Relaxed surfaces of IrTi5 (C2/m)

Miller indices refer to the conventional cell with roughly a = 9.6 Å, b = 4.5 Å, c = 5.5 Å, beta = 125.3°. A slab's termination, or an adsorbate's site, needn't be the most stable one. Unless it was free, the lattice is the bulk crystal's, which may come from another functional.

A (11-2) slab (5 Ir and 25 Ti atoms), relaxed in r2SCAN:
30
Lattice="5.2812 0 0 -1.2922 8.1884 0 0 0 23.7594" pbc="T T F"
Ti 2.173 1.272 7.355
Ti -0.883 5.728 7.356
Ti 1.757 6.876 7.392
Ti 4.805 2.664 7.503
Ir 5.216 0.082 7.644
Ti 2.015 4.078 7.551
Ti 0.302 4.729 9.525
Ti 3.795 0.725 9.619
Ti 1.108 2.12 9.645
Ir 3.371 3.377 9.64
Ti 0.087 7.496 9.629
Ti 2.893 6.075 9.668
Ti 1.933 4.084 11.823
Ti 2.304 1.267 11.936
Ti 4.759 2.675 11.88
Ti -0.736 5.488 11.874
Ir 1.472 6.77 11.88
Ti 3.681 8.051 11.884
Ir 0.866 1.973 14.119
Ti 3.128 3.23 14.113
Ti 0.441 4.626 14.14
Ti 2.857 6.042 14.13
Ti 0.052 7.464 14.092
Ti 3.934 0.622 14.234
Ir 4.302 5.268 16.116
Ti 2.222 1.271 16.209
Ti 4.713 2.687 16.257
Ti 2.063 4.077 16.404
Ti 1.187 6.661 16.368
Ti 3.827 7.81 16.403

A (310) slab (5 Ir and 25 Ti atoms), relaxed in r2SCAN:
30
Lattice="5.4581 0 0 2.6747 7.8084 0 0 0 24.1485" pbc="T T F"
Ti 7.308 6.432 7.386
Ti 0.844 1.415 7.491
Ti 2.777 3.831 7.591
Ti 3.558 1.129 7.702
Ti 4.532 6.39 7.669
Ir 5.51 3.95 7.752
Ti 4.67 2.604 9.648
Ti 6.356 5.155 9.761
Ti 2.726 7.741 9.759
Ir 5.447 7.717 9.789
Ti 1.914 2.473 9.86
Ti 3.548 5.051 9.968
Ti 4.68 6.488 11.921
Ti 3.684 1.206 12.022
Ir 2.784 3.785 12.074
Ti 5.513 3.785 12.074
Ti 7.342 6.364 12.127
Ti 0.888 1.081 12.228
Ti 2.02 2.519 14.181
Ti 3.653 5.097 14.288
Ti 4.67 2.415 14.388
Ti 5.516 7.638 14.39
Ir 2.795 7.661 14.359
Ti 6.355 4.966 14.5
Ir 5.515 3.621 16.397
Ti 7.467 6.441 16.446
Ti 1.035 1.181 16.48
Ti 2.789 3.74 16.557
Ti 4.722 6.155 16.657
Ti 3.717 1.139 16.763

A (20-1) slab (3 Ir and 15 Ti atoms, net moment 0.7 μB), relaxed in r2SCAN with the first 6 atoms held:
18
Lattice="4.4852 0 0 -2.2426 4.8431 0 0 0 26.0774" pbc="T T F"
Ti 2.243 3.288 11.817
Ti 0 1.568 12.013
Ti 0 4.692 12.209
Ti 2.243 1.594 14.231
Ir 0 3.137 14.246
Ti 2.243 4.679 14.261
Ti 0 4.842 7.302
Ti 0 1.569 7.735
Ti 2.243 3.267 7.746
Ti 2.243 1.508 9.76
Ti 0 3.269 9.751
Ir 2.243 4.842 9.791
Ti 0 1.565 16.323
Ti 0 4.693 16.511
Ti 2.243 3.049 16.673
Ir 2.243 1.421 18.51
Ti 0 0.029 18.663
Ti 0 2.87 18.716

A (110) slab (3 Ir and 15 Ti atoms), relaxed in r2SCAN:
18
Lattice="5.2812 0 0 2.517 4.7064 0 0 0 25.1759" pbc="T T F"
Ti 4.061 1.418 7.489
Ti 3.14 4.01 7.527
Ti 5.818 3.434 8.682
Ir 1.934 1.111 8.805
Ti 4.907 0.708 9.841
Ti 3.364 3.006 9.987
Ti 2.38 0.35 11.269
Ti 6.029 2.641 11.383
Ir 3.81 2.237 12.588
Ti 7.709 4.59 12.588
Ti 1.59 1.834 13.792
Ti 5.239 4.125 13.907
Ti 4.254 1.469 15.189
Ti 2.712 3.766 15.335
Ir 5.685 3.364 16.371
Ti 1.8 1.041 16.493
Ti 4.477 0.464 17.648
Ti 3.556 3.057 17.686

A (010) slab (5 Ir and 25 Ti atoms), relaxed in r2SCAN:
30
Lattice="5.4581 0 0 -0.1088 7.9267 0 0 0 23.6704" pbc="T T F"
Ti 0.79 2.442 7.287
Ti 4.56 5.485 7.287
Ti 2.729 0 7.415
Ti 3.55 2.723 7.496
Ti 1.799 5.203 7.496
Ir 0 0 7.612
Ti -0.054 3.963 9.525
Ti 4.563 1.267 9.601
Ti 1.893 1.495 9.564
Ir 2.675 3.963 9.598
Ti 3.456 6.432 9.564
Ti 0.787 6.659 9.602
Ir 0 0 11.835
Ti 2.729 0 11.835
Ti 0.787 2.448 11.835
Ti 3.575 2.726 11.835
Ti 1.774 5.201 11.835
Ti 4.562 5.479 11.835
Ti 4.563 1.267 14.069
Ti 1.893 1.495 14.106
Ti -0.054 3.963 14.145
Ir 2.675 3.963 14.072
Ti 3.456 6.432 14.106
Ti 0.787 6.659 14.069
Ir 0 0 16.058
Ti 3.55 2.723 16.175
Ti 1.799 5.203 16.175
Ti 2.729 0 16.256
Ti 0.79 2.442 16.383
Ti 4.56 5.485 16.384

A (21-1) slab (7 Ir and 35 Ti atoms), relaxed in r2SCAN:
42
Lattice="7.0646 0 0 2.7636 8.679 0 0 0 24.4727" pbc="T T F"
Ti 3.707 3.721 7.351
Ti 7.687 2.151 7.55
Ti 4.984 0.727 7.639
Ti 9.127 6.646 7.562
Ti 4.749 8.037 7.582
Ir 6.261 4.949 7.88
Ti 6.894 7.096 8.935
Ir 7.033 0.004 9.046
Ti 1.413 4.369 9.035
Ti 2.881 1.635 9.064
Ti 4.163 5.744 9.1
Ti 5.575 2.941 9.183
Ti 0.65 2.032 10.523
Ti 4.856 7.998 10.646
Ti 4.922 0.661 10.67
Ir 3.477 3.629 10.681
Ti 9.064 6.612 10.654
Ti 6.378 5.232 10.79
Ti 4.083 5.683 12.081
Ti 5.599 2.928 12.237
Ti 1.381 4.305 12.217
Ir 6.981 7.268 12.236
Ti 2.752 1.552 12.256
Ti 7.114 0.173 12.391
Ti 4.82 0.624 13.683
Ir 7.721 2.227 13.792
Ti 6.275 5.195 13.803
Ti 9.106 6.538 13.826
Ti 4.897 7.924 13.818
Ti 3.483 3.824 13.95
Ti 5.623 2.915 15.29
Ti 7.035 0.112 15.372
Ti 2.72 1.488 15.438
Ti 8.317 4.221 15.409
Ir 4.165 5.852 15.427
Ti 7.067 7.439 15.537
Ir 4.937 0.906 16.592
Ti 6.213 5.13 16.834
Ti 3.509 3.706 16.922
Ti 2.147 6.5 16.891
Ti 4.835 7.89 16.91
Ti 7.491 2.136 17.121

A (10-1) slab (4 Ir and 20 Ti atoms), relaxed in r2SCAN:
24
Lattice="4.4852 0 0 0 7.9275 0 0 0 24.6488" pbc="T T F"
Ti 2.243 6.268 7.433
Ti 0 2.916 7.457
Ti 0 0.012 8.402
Ir 2.243 3.997 8.421
Ti 2.243 1.475 8.9
Ti 0 5.285 9.048
Ti 2.243 6.718 10.021
Ti 0 2.551 10.091
Ir 0 0.078 10.952
Ti 2.243 4.035 11.013
Ti 2.243 1.349 11.822
Ti 0 5.567 11.765
Ti 0 2.803 12.827
Ti 2.243 6.512 12.883
Ti 0 0.116 13.636
Ir 2.243 4.073 13.696
Ti 2.243 1.6 14.558
Ti 0 5.361 14.628
Ti 2.243 6.793 15.601
Ti 0 2.676 15.748
Ir 0 0.154 16.227
Ti 2.243 4.138 16.246
Ti 2.243 1.235 17.192
Ti 0 5.81 17.215

A (31-1) slab (8 Ir and 40 Ti atoms), relaxed in r2SCAN:
48
Lattice="5.3371 0 0 1.9238 13.9975 0 0 0 25.09" pbc="T T F"
Ir 7.198 13.991 7.759
Ti 2.116 3.932 7.965
Ti 3.153 11.058 7.953
Ti 3.047 1.04 8.296
Ti 4.071 8.174 8.373
Ti 4.897 5.005 8.745
Ti 5.905 12.092 8.731
Ti 0.471 2.101 9.058
Ti 1.486 9.17 9.05
Ti 2.405 6.285 9.292
Ti 3.346 13.184 9.476
Ir 3.453 3.13 9.942
Ir 4.425 10.16 9.946
Ti 5.457 7.06 10.501
Ti 4.481 0.083 10.562
Ti 1.132 4.227 10.779
Ti 2.073 11.211 10.881
Ti 2.994 8.208 11.216
Ti 2.036 1.212 11.278
Ti 3.893 5.2 11.647
Ti 4.852 12.2 11.71
Ti 4.911 2.331 11.937
Ti 5.848 9.32 11.9
Ir 1.579 6.265 12.518
Ir 2.519 13.267 12.571
Ti 2.6 3.204 13.151
Ti 3.587 10.213 13.189
Ti 3.618 0.336 13.441
Ti 4.583 7.332 13.379
Ti 5.475 4.323 13.81
Ti 6.442 11.325 13.873
Ti 2.025 8.321 14.208
Ti 1.042 1.309 14.31
Ti 3.03 5.452 14.526
Ti 3.979 12.473 14.588
Ir 4.058 2.405 15.147
Ir 5.011 9.372 15.143
Ti 6.09 6.348 15.614
Ti 7.031 13.247 15.796
Ti 1.703 3.433 16.031
Ti 2.612 10.363 16.038
Ti 2.613 0.53 16.343
Ti 3.531 7.44 16.358
Ti 5.365 11.358 16.715
Ti 4.464 4.495 16.792
Ti 5.396 1.602 17.125
Ti 6.282 8.475 17.137
Ir 2.237 5.541 17.33

A (101) slab (7 Ir and 35 Ti atoms), relaxed in r2SCAN:
42
Lattice="4.4852 0 0 0 13.4027 0 0 0 24.5859" pbc="T T F"
Ti 2.243 0.101 7.396
Ti 0 2.406 7.418
Ti 0 6.927 7.506
Ti 0 11.238 7.548
Ti 2.243 9.164 7.62
Ir 2.243 4.305 7.82
Ti 2.243 6.602 8.885
Ti 0 4.57 9.046
Ir 0 9.006 9.018
Ti 0 0.14 9.113
Ti 2.243 11.49 9.123
Ti 2.243 2.269 9.153
Ti 0 6.838 10.614
Ti 2.243 9.042 10.584
Ti 0 11.095 10.558
Ir 2.243 0.093 10.725
Ti 0 2.505 10.822
Ti 2.243 4.606 10.788
Ti 0 0.105 12.248
Ti 2.243 2.172 12.23
Ir 0 4.6 12.292
Ti 0 9.096 12.337
Ti 2.243 11.302 12.292
Ti 2.243 7.029 12.354
Ti 2.243 4.595 13.797
Ti 0 6.695 13.764
Ir 2.243 9.108 13.86
Ti 2.243 0.159 14
Ti 0 2.363 13.97
Ti 0 11.509 14.026
Ti 2.243 6.931 15.432
Ti 0 4.632 15.539
Ti 0 9.061 15.472
Ti 2.243 11.113 15.461
Ir 0 0.195 15.567
Ti 2.243 2.599 15.7
Ir 2.243 4.895 16.765
Ti 2.243 0.036 16.965
Ti 0 11.366 17.037
Ti 0 2.274 17.078
Ti 0 6.795 17.167
Ti 2.243 9.1 17.19

A (201) slab (10 Ir and 50 Ti atoms), relaxed in r2SCAN:
60
Lattice="8.9704 0 0 2.2426 9.0471 0 0 0 26.6554" pbc="T T F"
Ir 8.972 0.046 7.711
Ti 2.072 2.444 7.866
Ti 6.898 2.45 7.866
Ti 4.482 4.485 8.378
Ti 8.978 4.577 8.368
Ti 2.25 6.685 8.585
Ti 6.721 6.61 8.67
Ti 8.988 8.813 8.85
Ti 4.465 8.818 8.857
Ti 4.486 1.775 9.151
Ti 8.968 1.834 9.313
Ir 2.245 4.164 9.722
Ir 6.725 4.164 9.739
Ti 8.955 6.509 10.248
Ti 4.499 6.486 10.251
Ti 2.245 8.523 10.629
Ti 6.725 8.521 10.633
Ti 2.29 1.701 10.897
Ti 6.68 1.696 10.899
Ti 4.482 3.866 11.257
Ti 8.974 3.894 11.27
Ti 2.245 5.935 11.608
Ti 6.725 5.92 11.636
Ir 4.483 8.284 12.144
Ir 8.973 8.282 12.137
Ti 4.479 1.61 12.682
Ti 8.976 1.606 12.653
Ti 2.243 3.631 13
Ti 6.728 3.624 13.003
Ti 4.476 5.83 13.325
Ti 8.98 5.826 13.329
Ti 2.242 8.025 13.655
Ti 6.728 8.032 13.652
Ti 2.237 1.002 14.002
Ti 6.734 0.999 13.973
Ir 4.483 3.374 14.518
Ir 8.973 3.372 14.51
Ti 2.24 5.72 15.046
Ti 6.731 5.736 15.019
Ti 4.481 7.761 15.385
Ti 8.974 7.789 15.398
Ti 4.533 0.913 15.755
Ti 8.923 0.908 15.757
Ti 2.241 3.133 16.025
Ti 6.731 3.136 16.022
Ti 4.5 5.147 16.407
Ti 8.957 5.17 16.404
Ir 2.239 7.492 16.933
Ir 6.731 7.492 16.916
Ti 2.245 0.774 17.34
Ti 6.727 0.834 17.503
Ti 4.469 2.843 17.804
Ti 8.989 2.837 17.797
Ti 6.735 5.049 17.984
Ti 2.235 4.97 18.071
Ti 4.476 7.081 18.289
Ti 8.974 7.172 18.281
Ti 0.171 0.166 18.788
Ti 4.313 0.16 18.788
Ir 2.241 2.56 18.943

A (311) slab (12 Ir and 60 Ti atoms), relaxed in r2SCAN:
72
Lattice="8.2538 0 0 3.7745 13.6156 0 0 0 25.0604" pbc="T T F"
Ti 4.725 11.089 7.567
Ti 5.782 3.632 7.887
Ti 7.659 10.419 7.931
Ti 8.919 3.04 8.135
Ti 10.585 9.773 8.083
Ti 6.834 1.154 8.329
Ti 8.592 7.91 8.373
Ir 5.653 8.876 8.442
Ir 3.81 1.962 8.506
Ti 1.573 0.413 8.672
Ti 3.511 7.292 8.651
Ti 6.367 6.362 9.122
Ti 8.306 13.188 9.1
Ti 11.346 12.314 9.45
Ti 9.433 5.573 9.502
Ti 4.118 4.783 9.734
Ti 6.033 11.644 9.816
Ir 7.308 3.894 9.935
Ir 9.167 10.697 9.979
Ti 2.204 2.943 10.148
Ti 4.053 9.807 10.133
Ti 5.199 2.26 10.471
Ti 7.049 9.085 10.517
Ti 8.204 1.437 10.726
Ti 10.091 8.246 10.76
Ti 2.949 0.59 11.162
Ti 4.817 7.394 11.157
Ti 7.808 6.741 11.486
Ti 9.702 13.539 11.505
Ir 2.692 5.828 11.642
Ir 4.572 12.643 11.671
Ti 5.873 4.919 11.804
Ti 7.761 11.724 11.87
Ti 8.814 4.23 12.151
Ti 10.688 11.027 12.181
Ti 3.618 3.395 12.505
Ti 5.466 10.195 12.555
Ti 6.65 2.563 12.879
Ti 8.523 9.36 12.909
Ti 1.323 1.866 13.191
Ti 3.211 8.671 13.256
Ir 4.513 0.947 13.39
Ir 6.393 7.763 13.418
Ti 7.636 0.051 13.556
Ti 9.53 6.85 13.575
Ti 4.267 6.196 13.903
Ti 6.135 13.001 13.899
Ti 7.247 5.345 14.3
Ti 9.134 12.154 14.335
Ti 2.035 4.505 14.543
Ti 3.885 11.33 14.589
Ti 5.032 3.784 14.927
Ti 6.88 10.647 14.912
Ir 8.171 2.894 15.081
Ir 10.03 9.696 15.125
Ti 3.051 1.946 15.244
Ti 4.967 8.808 15.327
Ti 5.991 1.277 15.611
Ti 7.905 8.018 15.559
Ti 2.717 7.228 15.939
Ti 0.779 0.403 15.961
Ti 5.573 6.298 16.41
Ti 7.512 13.178 16.388
Ir 3.431 4.714 16.618
Ir 5.274 11.628 16.554
Ti 8.747 5.68 16.687
Ti 10.504 12.437 16.731
Ti 8.419 10.55 16.925
Ti 6.753 3.818 16.978
Ti 1.425 3.171 17.129
Ti 3.302 9.959 17.173
Ti 4.359 2.501 17.493

A (011) slab (7 Ir and 35 Ti atoms), relaxed in r2SCAN:
42
Lattice="7.0646 0 0 -2.9317 8.6236 0 0 0 25.4047" pbc="T T F"
Ti 1.252 7.043 7.391
Ti 2.524 3.614 7.462
Ti 2.321 0.679 8.084
Ti 0.039 2.371 8.349
Ir 0.529 4.918 8.258
Ti -1.538 6.615 8.479
Ti 4.836 3.817 9.048
Ti 3.237 8.416 9.012
Ti 2.789 5.69 9.525
Ir 4.198 1.396 9.632
Ti 0.663 7.473 9.916
Ti 2.078 2.982 10.035
Ti 1.287 0.215 10.53
Ti -0.131 4.749 10.628
Ti 6.293 2.047 11.098
Ir 4.858 6.372 11.088
Ti 4.237 3.934 11.627
Ti 2.72 7.972 11.693
Ti 3.468 1.122 12.122
Ti 1.954 5.167 12.233
Ir 1.369 2.731 12.703
Ti -0.096 7.043 12.703
Ti 0.785 0.294 13.172
Ti -0.73 4.339 13.284
Ti 4.152 6.112 13.712
Ti 5.567 1.527 13.779
Ti 3.51 3.414 14.307
Ir 2.013 7.712 14.317
Ti 2.87 0.712 14.779
Ti 1.451 5.247 14.874
Ti 0.661 2.479 15.371
Ti -0.856 6.611 15.488
Ir 5.606 4.066 15.775
Ti 4.082 8.394 15.881
Ti 4.968 1.645 16.356
Ti 3.632 5.668 16.392
Ti 1.345 7.47 16.926
Ir 2.209 0.54 17.148
Ti 2.701 3.087 17.058
Ti 0.421 4.78 17.322
Ti 0.215 1.845 17.944
Ti -1.447 7.036 18.013
